Relaxed structures from a DFT study of interstitial Co at the Lomer edge dislocation in Si (Fd-3m)

They can include metastable forms and reference structures, such as a clean host or a free molecule. Learned potentials proposed many of the starting structures, and made any amorphous part.

The defect in the dipole's cell (CoSi560, net moment 1 μB), relaxed in r2SCAN:
561
Lattice="19.118 -19.3038 -1.9265 19.1181 19.3038 1.9234 0 0 15.3992" pbc="T T T"
Si 19.231 -17.221 0.02
Si 17.395 -15.848 0
Si 21.238 -15.847 0.005
Si 15.893 -11.684 -0.002
Si 19.626 -11.742 -0.002
Si 23.469 -11.73 -0.001
Si 12.128 -11.562 -0.002
Si 25.447 -10.366 -0.002
Si 10.196 -10.296 -0.001
Si 14.049 -10.297 -0.001
Si 17.781 -10.321 -0.001
Si 21.548 -10.347 -0.002
Si 8.273 -6.473 0
Si 12.113 -6.473 -0.001
Si 15.822 -6.312 -0.001
Si 19.522 -6.196 -0.002
Si 23.382 -6.169 -0.002
Si 27.327 -6.04 -0.002
Si 31.233 -6.031 -0.002
Si 10.193 -5.238 -0.001
Si 6.491 -5.023 -0.001
Si 13.895 -5.023 -0.001
Si 17.571 -4.816 -0.002
Si 21.383 -4.806 -0.002
Si 25.268 -4.74 -0.002
Si 33.3 -4.745 -0.002
Si 29.27 -4.569 -0.003
Co 34.07 -1.812 -0.003
Si 9.008 -1.244 -0.001
Si 11.388 -1.245 0
Si 5.427 -0.764 0
Si 14.975 -0.763 -0.001
Si 1.577 -0.713 0
Si 18.845 -0.707 -0.001
Si 22.718 -0.666 -0.002
Si 31.938 -0.675 -0.004
Si 36.074 -0.576 -0.003
Si 26.661 -0.546 -0.002
Si 18.853 -18.587 1.925
Si 17.58 -14.489 1.924
Si 21.405 -14.485 1.93
Si 19.531 -13.108 1.924
Si 23.402 -13.128 1.926
Si 15.828 -12.995 1.924
Si 10.195 -9.015 1.923
Si 14.048 -9.012 1.923
Si 17.779 -8.986 1.924
Si 21.545 -8.957 1.923
Si 25.442 -8.934 1.924
Si 29.306 -8.922 1.925
Si 8.263 -7.749 1.924
Si 12.125 -7.748 1.924
Si 15.89 -7.624 1.924
Si 19.622 -7.563 1.923
Si 23.461 -7.57 1.924
Si 27.365 -7.483 1.925
Si 10.194 -3.993 1.924
Si 6.586 -3.722 1.925
Si 13.804 -3.723 1.924
Si 17.382 -3.459 1.923
Si 21.202 -3.436 1.923
Si 25.134 -3.345 1.924
Si 33.383 -3.31 1.888
Si 29.239 -3.127 1.937
Si 8.507 -2.477 1.924
Si 11.883 -2.478 1.925
Si 4.992 -2.096 1.924
Si 15.397 -2.097 1.924
Si 19.189 -2.052 1.924
Si 23.039 -2.02 1.924
Si 35.609 -1.955 1.873
Si 27.02 -1.899 1.926
Si 31.458 -1.929 1.948
Si 7.945 1.898 1.925
Si 12.45 1.898 1.924
Si 3.949 2.026 1.927
Si 16.45 2.025 1.924
Si 20.308 2.057 1.923
Si 24.106 2.099 1.923
Si 34.535 2.074 1.92
Si 27.638 2.461 1.91
Si 31.019 2.462 1.923
Si 10.197 3.115 1.925
Si 6.051 3.348 1.925
Si 14.344 3.346 1.924
Si 18.291 3.441 1.924
Si 22.119 3.463 1.924
Si 25.714 3.712 1.917
Si 32.941 3.706 1.919
Si 29.326 3.977 1.916
Si 8.257 7.488 1.924
Si 12.13 7.489 1.924
Si 16.036 7.577 1.924
Si 19.878 7.567 1.924
Si 23.614 7.623 1.922
Si 27.383 7.743 1.922
Si 10.193 8.933 1.924
Si 14.055 8.942 1.924
Si 17.954 8.963 1.924
Si 21.725 8.986 1.923
Si 25.459 9.008 1.923
Si 23.68 12.995 1.923
Si 19.974 13.113 1.924
Si 16.101 13.155 1.924
Si 18.109 14.503 1.924
Si 21.929 14.491 1.924
Si 19.202 -17.246 3.849
Si 21.218 -15.863 3.848
Si 17.387 -15.847 3.847
Si 15.893 -11.683 3.849
Si 19.625 -11.742 3.849
Si 12.127 -11.564 3.846
Si 25.447 -10.366 3.85
Si 10.196 -10.297 3.847
Si 14.048 -10.297 3.848
Si 17.781 -10.321 3.849
Si 21.547 -10.347 3.849
Si 8.274 -6.475 3.85
Si 12.114 -6.474 3.849
Si 15.823 -6.312 3.849
Si 19.524 -6.195 3.848
Si 23.387 -6.168 3.849
Si 31.277 -6.014 3.839
Si 10.194 -5.239 3.849
Si 6.492 -5.024 3.849
Si 13.896 -5.024 3.849
Si 17.573 -4.816 3.848
Si 21.386 -4.806 3.848
Si 25.276 -4.741 3.849
Si 33.353 -4.71 3.835
Si 9.004 -1.244 3.849
Si 11.385 -1.244 3.849
Si 5.414 -0.763 3.85
Si 14.974 -0.763 3.849
Si 1.542 -0.706 3.85
Si 18.844 -0.708 3.849
Si 22.715 -0.665 3.849
Si 35.901 -0.656 3.836
Si 31.945 -0.554 3.844
Si 26.653 -0.543 3.85
Si 7.549 0.547 3.849
Si 12.841 0.547 3.849
Si 3.607 0.671 3.85
Si 16.781 0.671 3.849
Si 20.653 0.713 3.849
Si 24.523 0.767 3.85
Si 34.083 0.758 3.846
Si 28.119 1.24 3.845
Si 10.196 4.577 3.85
Si 14.218 4.745 3.849
Si 18.111 4.812 3.848
Si 21.928 4.819 3.848
Si 25.614 5.016 3.843
Si 33.024 5.014 3.843
Si 29.317 5.227 3.841
Si 8.234 6.04 3.85
Si 12.157 6.041 3.849
Si 16.109 6.173 3.849
Si 19.976 6.2 3.848
Si 23.685 6.307 3.845
Si 27.397 6.465 3.845
Si 31.238 6.463 3.843
Si 21.723 10.323 3.848
Si 25.457 10.293 3.847
Si 14.053 10.38 3.847
Si 17.952 10.357 3.847
Si 16.033 11.746 3.846
Si 19.879 11.746 3.849
Si 23.614 11.682 3.848
Si 22.122 15.847 3.848
Si 18.289 15.881 3.837
Si 20.313 17.255 3.849
Si 23.469 -11.729 3.851
Si 27.336 -6.042 3.854
Si 29.29 -4.581 3.854
Si 30.501 1.242 3.851
Si 6.173 4.745 3.85
Si 12.122 11.829 3.851
Si 18.852 -18.589 5.773
Si 17.575 -14.491 5.773
Si 21.395 -14.494 5.773
Si 19.528 -13.11 5.773
Si 23.396 -13.134 5.772
Si 15.825 -12.995 5.774
Si 10.195 -9.018 5.774
Si 14.047 -9.014 5.774
Si 17.78 -8.985 5.774
Si 21.546 -8.956 5.773
Si 25.445 -8.933 5.775
Si 29.314 -8.916 5.77
Si 8.264 -7.751 5.774
Si 12.125 -7.749 5.774
Si 15.89 -7.625 5.774
Si 19.623 -7.562 5.773
Si 23.463 -7.57 5.773
Si 27.368 -7.484 5.776
Si 10.194 -3.992 5.774
Si 6.584 -3.722 5.774
Si 13.804 -3.722 5.774
Si 17.385 -3.459 5.773
Si 21.209 -3.435 5.773
Si 25.154 -3.341 5.773
Si 33.467 -3.328 5.772
Si 29.303 -3.111 5.772
Si 8.506 -2.477 5.774
Si 11.882 -2.478 5.774
Si 4.989 -2.097 5.774
Si 15.399 -2.097 5.773
Si 19.193 -2.052 5.773
Si 23.049 -2.019 5.773
Si 35.573 -2.009 5.766
Si 27.049 -1.894 5.773
Si 31.561 -1.895 5.773
Si 7.941 1.898 5.774
Si 12.449 1.898 5.774
Si 3.941 2.024 5.775
Si 16.448 2.025 5.774
Si 20.305 2.058 5.773
Si 24.1 2.101 5.774
Si 34.516 2.093 5.77
Si 27.622 2.475 5.771
Si 31 2.476 5.774
Si 10.195 3.115 5.774
Si 6.046 3.346 5.774
Si 14.343 3.347 5.774
Si 18.288 3.442 5.774
Si 22.114 3.464 5.774
Si 25.701 3.721 5.772
Si 32.923 3.72 5.772
Si 29.311 3.99 5.772
Si 8.257 7.488 5.775
Si 12.131 7.49 5.774
Si 16.036 7.577 5.773
Si 19.878 7.569 5.773
Si 23.615 7.622 5.771
Si 27.383 7.742 5.77
Si 10.193 8.932 5.775
Si 14.056 8.944 5.773
Si 17.953 8.965 5.773
Si 21.725 8.986 5.772
Si 25.459 9.007 5.771
Si 23.682 12.994 5.773
Si 19.975 13.118 5.77
Si 16.114 13.15 5.768
Si 18.112 14.511 5.766
Si 21.932 14.49 5.773
Si 19.202 -17.246 7.698
Si 21.218 -15.863 7.697
Si 17.386 -15.847 7.699
Si 15.893 -11.683 7.698
Si 19.625 -11.742 7.697
Si 23.469 -11.73 7.695
Si 12.127 -11.564 7.701
Si 25.446 -10.369 7.696
Si 10.196 -10.297 7.7
Si 14.048 -10.297 7.699
Si 17.781 -10.321 7.698
Si 21.548 -10.348 7.697
Si 8.274 -6.474 7.699
Si 12.114 -6.474 7.698
Si 15.823 -6.311 7.698
Si 19.526 -6.195 7.698
Si 23.39 -6.167 7.697
Si 27.344 -6.034 7.697
Si 31.274 -6.026 7.697
Si 10.194 -5.239 7.699
Si 6.492 -5.024 7.699
Si 13.896 -5.024 7.699
Si 17.574 -4.816 7.698
Si 21.389 -4.806 7.698
Si 25.281 -4.739 7.697
Si 33.337 -4.732 7.698
Si 29.306 -4.57 7.697
Si 9.003 -1.244 7.699
Si 11.385 -1.244 7.699
Si 5.413 -0.764 7.699
Si 14.975 -0.763 7.698
Si 1.541 -0.707 7.699
Si 18.845 -0.708 7.698
Si 22.716 -0.665 7.698
Si 35.907 -0.662 7.697
Si 26.658 -0.543 7.697
Si 31.957 -0.546 7.697
Si 7.547 0.547 7.699
Si 12.841 0.547 7.699
Si 3.606 0.67 7.699
Si 16.781 0.671 7.698
Si 20.653 0.714 7.698
Si 24.524 0.768 7.698
Si 34.094 0.763 7.696
Si 28.119 1.243 7.697
Si 30.501 1.243 7.698
Si 10.195 4.577 7.699
Si 6.171 4.744 7.699
Si 14.218 4.746 7.699
Si 18.11 4.813 7.698
Si 21.925 4.821 7.698
Si 25.607 5.023 7.698
Si 33.016 5.02 7.697
Si 29.311 5.235 7.697
Si 8.233 6.04 7.7
Si 12.156 6.042 7.699
Si 16.108 6.175 7.699
Si 19.974 6.202 7.698
Si 23.68 6.312 7.698
Si 27.391 6.471 7.698
Si 31.232 6.469 7.697
Si 21.724 10.323 7.697
Si 25.459 10.29 7.698
Si 14.057 10.38 7.698
Si 17.954 10.357 7.697
Si 16.035 11.746 7.696
Si 19.879 11.749 7.696
Si 23.616 11.68 7.698
Si 12.134 11.836 7.694
Si 22.119 15.846 7.698
Si 18.291 15.874 7.697
Si 20.31 17.254 7.698
Si 18.853 -18.587 9.622
Si 17.58 -14.49 9.622
Si 21.404 -14.485 9.616
Si 19.531 -13.109 9.622
Si 23.402 -13.129 9.619
Si 15.828 -12.996 9.623
Si 10.195 -9.015 9.624
Si 14.048 -9.012 9.623
Si 17.78 -8.986 9.623
Si 21.546 -8.957 9.621
Si 25.444 -8.935 9.619
Si 29.313 -8.917 9.624
Si 8.263 -7.749 9.624
Si 12.125 -7.749 9.624
Si 15.891 -7.624 9.623
Si 19.623 -7.563 9.622
Si 23.463 -7.57 9.621
Si 27.367 -7.486 9.618
Si 10.194 -3.992 9.624
Si 6.584 -3.722 9.624
Si 13.804 -3.722 9.623
Si 17.385 -3.459 9.623
Si 21.209 -3.435 9.622
Si 25.154 -3.341 9.621
Si 33.467 -3.328 9.623
Si 29.303 -3.111 9.622
Si 8.506 -2.477 9.623
Si 11.882 -2.478 9.624
Si 4.989 -2.097 9.624
Si 15.399 -2.097 9.623
Si 19.193 -2.052 9.623
Si 23.049 -2.019 9.622
Si 35.573 -2.009 9.627
Si 27.049 -1.894 9.621
Si 31.561 -1.895 9.62
Si 7.941 1.898 9.623
Si 12.449 1.898 9.624
Si 3.94 2.024 9.624
Si 16.448 2.025 9.623
Si 20.305 2.058 9.623
Si 24.1 2.101 9.623
Si 34.516 2.093 9.623
Si 27.622 2.475 9.623
Si 31 2.476 9.622
Si 10.195 3.115 9.624
Si 6.046 3.345 9.623
Si 14.343 3.347 9.624
Si 18.288 3.442 9.623
Si 22.114 3.464 9.623
Si 25.7 3.721 9.623
Si 32.923 3.72 9.622
Si 29.311 3.99 9.623
Si 8.26 7.49 9.623
Si 12.132 7.491 9.624
Si 16.037 7.578 9.624
Si 19.877 7.57 9.624
Si 23.614 7.623 9.625
Si 27.382 7.742 9.625
Si 10.197 8.937 9.624
Si 14.057 8.945 9.624
Si 17.954 8.967 9.624
Si 21.724 8.988 9.624
Si 25.459 9.007 9.624
Si 23.682 12.994 9.622
Si 16.111 13.145 9.624
Si 19.976 13.114 9.623
Si 18.113 14.504 9.623
Si 21.93 14.489 9.623
Si 19.23 -17.221 11.527
Si 17.395 -15.848 11.546
Si 21.237 -15.847 11.54
Si 15.893 -11.684 11.549
Si 19.626 -11.742 11.547
Si 23.469 -11.73 11.546
Si 12.128 -11.562 11.549
Si 25.447 -10.367 11.546
Si 10.196 -10.296 11.549
Si 14.049 -10.297 11.548
Si 17.781 -10.321 11.548
Si 21.548 -10.347 11.547
Si 8.274 -6.474 11.549
Si 12.114 -6.473 11.548
Si 15.823 -6.312 11.548
Si 19.524 -6.196 11.547
Si 23.387 -6.168 11.545
Si 27.335 -6.042 11.54
Si 10.194 -5.238 11.549
Si 6.492 -5.023 11.549
Si 13.896 -5.024 11.548
Si 17.573 -4.816 11.548
Si 21.387 -4.806 11.547
Si 25.276 -4.741 11.545
Si 29.29 -4.582 11.539
Si 9.004 -1.244 11.548
Si 11.385 -1.244 11.549
Si 5.414 -0.763 11.549
Si 14.974 -0.763 11.548
Si 1.542 -0.706 11.549
Si 18.844 -0.708 11.548
Si 22.714 -0.665 11.547
Si 31.945 -0.554 11.549
Si 26.653 -0.543 11.545
Si 7.549 0.547 11.549
Si 12.841 0.547 11.548
Si 3.607 0.671 11.549
Si 16.781 0.671 11.548
Si 20.652 0.713 11.547
Si 24.523 0.767 11.546
Si 34.083 0.758 11.547
Si 28.119 1.24 11.548
Si 30.5 1.242 11.544
Si 10.196 4.577 11.548
Si 6.174 4.745 11.547
Si 14.219 4.746 11.549
Si 18.111 4.813 11.549
Si 21.927 4.82 11.549
Si 8.235 6.041 11.547
Si 12.157 6.042 11.548
Si 16.109 6.175 11.549
Si 19.975 6.201 11.549
Si 23.685 6.308 11.55
Si 21.722 10.325 11.549
Si 25.457 10.293 11.548
Si 14.057 10.38 11.55
Si 23.614 11.682 11.548
Si 22.119 15.846 11.548
Si 20.31 17.254 11.548
Si 31.278 -6.013 11.556
Si 33.353 -4.709 11.562
Si 35.901 -0.655 11.557
Si 25.613 5.017 11.552
Si 33.023 5.014 11.551
Si 29.317 5.227 11.553
Si 27.397 6.465 11.551
Si 31.237 6.463 11.55
Si 17.953 10.357 11.551
Si 16.035 11.746 11.552
Si 19.878 11.75 11.551
Si 12.134 11.836 11.554
Si 18.291 15.874 11.55
Si 31.456 -1.929 13.445
Si 18.951 -18.527 13.474
Si 17.581 -14.492 13.472
Si 21.403 -14.487 13.472
Si 19.53 -13.109 13.472
Si 23.401 -13.129 13.472
Si 15.827 -12.998 13.473
Si 10.195 -9.015 13.474
Si 14.048 -9.012 13.473
Si 17.779 -8.986 13.473
Si 21.545 -8.957 13.472
Si 25.442 -8.934 13.471
Si 29.306 -8.922 13.47
Si 8.263 -7.749 13.474
Si 12.125 -7.748 13.473
Si 15.89 -7.624 13.473
Si 19.622 -7.563 13.472
Si 23.462 -7.57 13.471
Si 27.365 -7.483 13.47
Si 10.194 -3.992 13.473
Si 6.586 -3.722 13.474
Si 13.804 -3.722 13.473
Si 17.382 -3.459 13.472
Si 21.202 -3.436 13.472
Si 25.134 -3.345 13.47
Si 33.382 -3.308 13.508
Si 29.238 -3.128 13.456
Si 8.507 -2.476 13.473
Si 11.883 -2.478 13.473
Si 4.992 -2.096 13.475
Si 15.397 -2.097 13.473
Si 19.189 -2.052 13.473
Si 23.039 -2.02 13.471
Si 35.61 -1.953 13.521
Si 27.019 -1.899 13.469
Si 7.945 1.898 13.473
Si 12.45 1.898 13.473
Si 3.949 2.026 13.472
Si 16.45 2.025 13.473
Si 20.308 2.057 13.473
Si 24.105 2.099 13.473
Si 34.535 2.074 13.473
Si 27.638 2.462 13.484
Si 31.019 2.462 13.473
Si 10.197 3.115 13.473
Si 6.052 3.348 13.472
Si 14.344 3.347 13.474
Si 18.29 3.441 13.473
Si 22.118 3.463 13.473
Si 25.714 3.712 13.478
Si 32.941 3.706 13.475
Si 29.326 3.977 13.478
Si 8.257 7.487 13.472
Si 12.131 7.49 13.474
Si 16.036 7.577 13.474
Si 19.877 7.569 13.474
Si 23.614 7.623 13.473
Si 27.382 7.743 13.473
Si 10.192 8.932 13.472
Si 14.056 8.944 13.475
Si 17.953 8.965 13.475
Si 21.725 8.987 13.473
Si 25.459 9.008 13.473
Si 23.682 12.995 13.473
Si 19.975 13.119 13.477
Si 16.114 13.151 13.48
Si 18.111 14.512 13.481
Si 21.931 14.491 13.474
Si 7.556 0.548 15.399
Si 12.842 0.547 15.398
Si 3.626 0.674 15.399
Si 16.782 0.671 15.398
Si 20.655 0.713 15.398
Si 34.144 0.737 15.396
Si 24.529 0.766 15.398
Si 28.162 1.212 15.396
Si 30.572 1.21 15.398
Si 10.196 4.577 15.398
Si 6.174 4.745 15.398
Si 14.218 4.745 15.399
Si 18.111 4.812 15.398
Si 21.928 4.819 15.398
Si 25.612 5.019 15.397
Si 33.021 5.013 15.397
Si 29.318 5.231 15.397
Si 8.234 6.04 15.398
Si 12.157 6.041 15.398
Si 16.109 6.173 15.399
Si 19.976 6.2 15.398
Si 23.683 6.309 15.397
Si 27.396 6.466 15.397
Si 31.238 6.465 15.397
Si 21.723 10.323 15.398
Si 25.457 10.293 15.398
Si 14.053 10.38 15.4
Si 17.952 10.357 15.4
Si 16.033 11.746 15.402
Si 19.879 11.746 15.398
Si 23.614 11.682 15.398
Si 12.122 11.829 15.397
Si 22.122 15.848 15.398
Si 18.289 15.881 15.411
Si 20.313 17.255 15.397
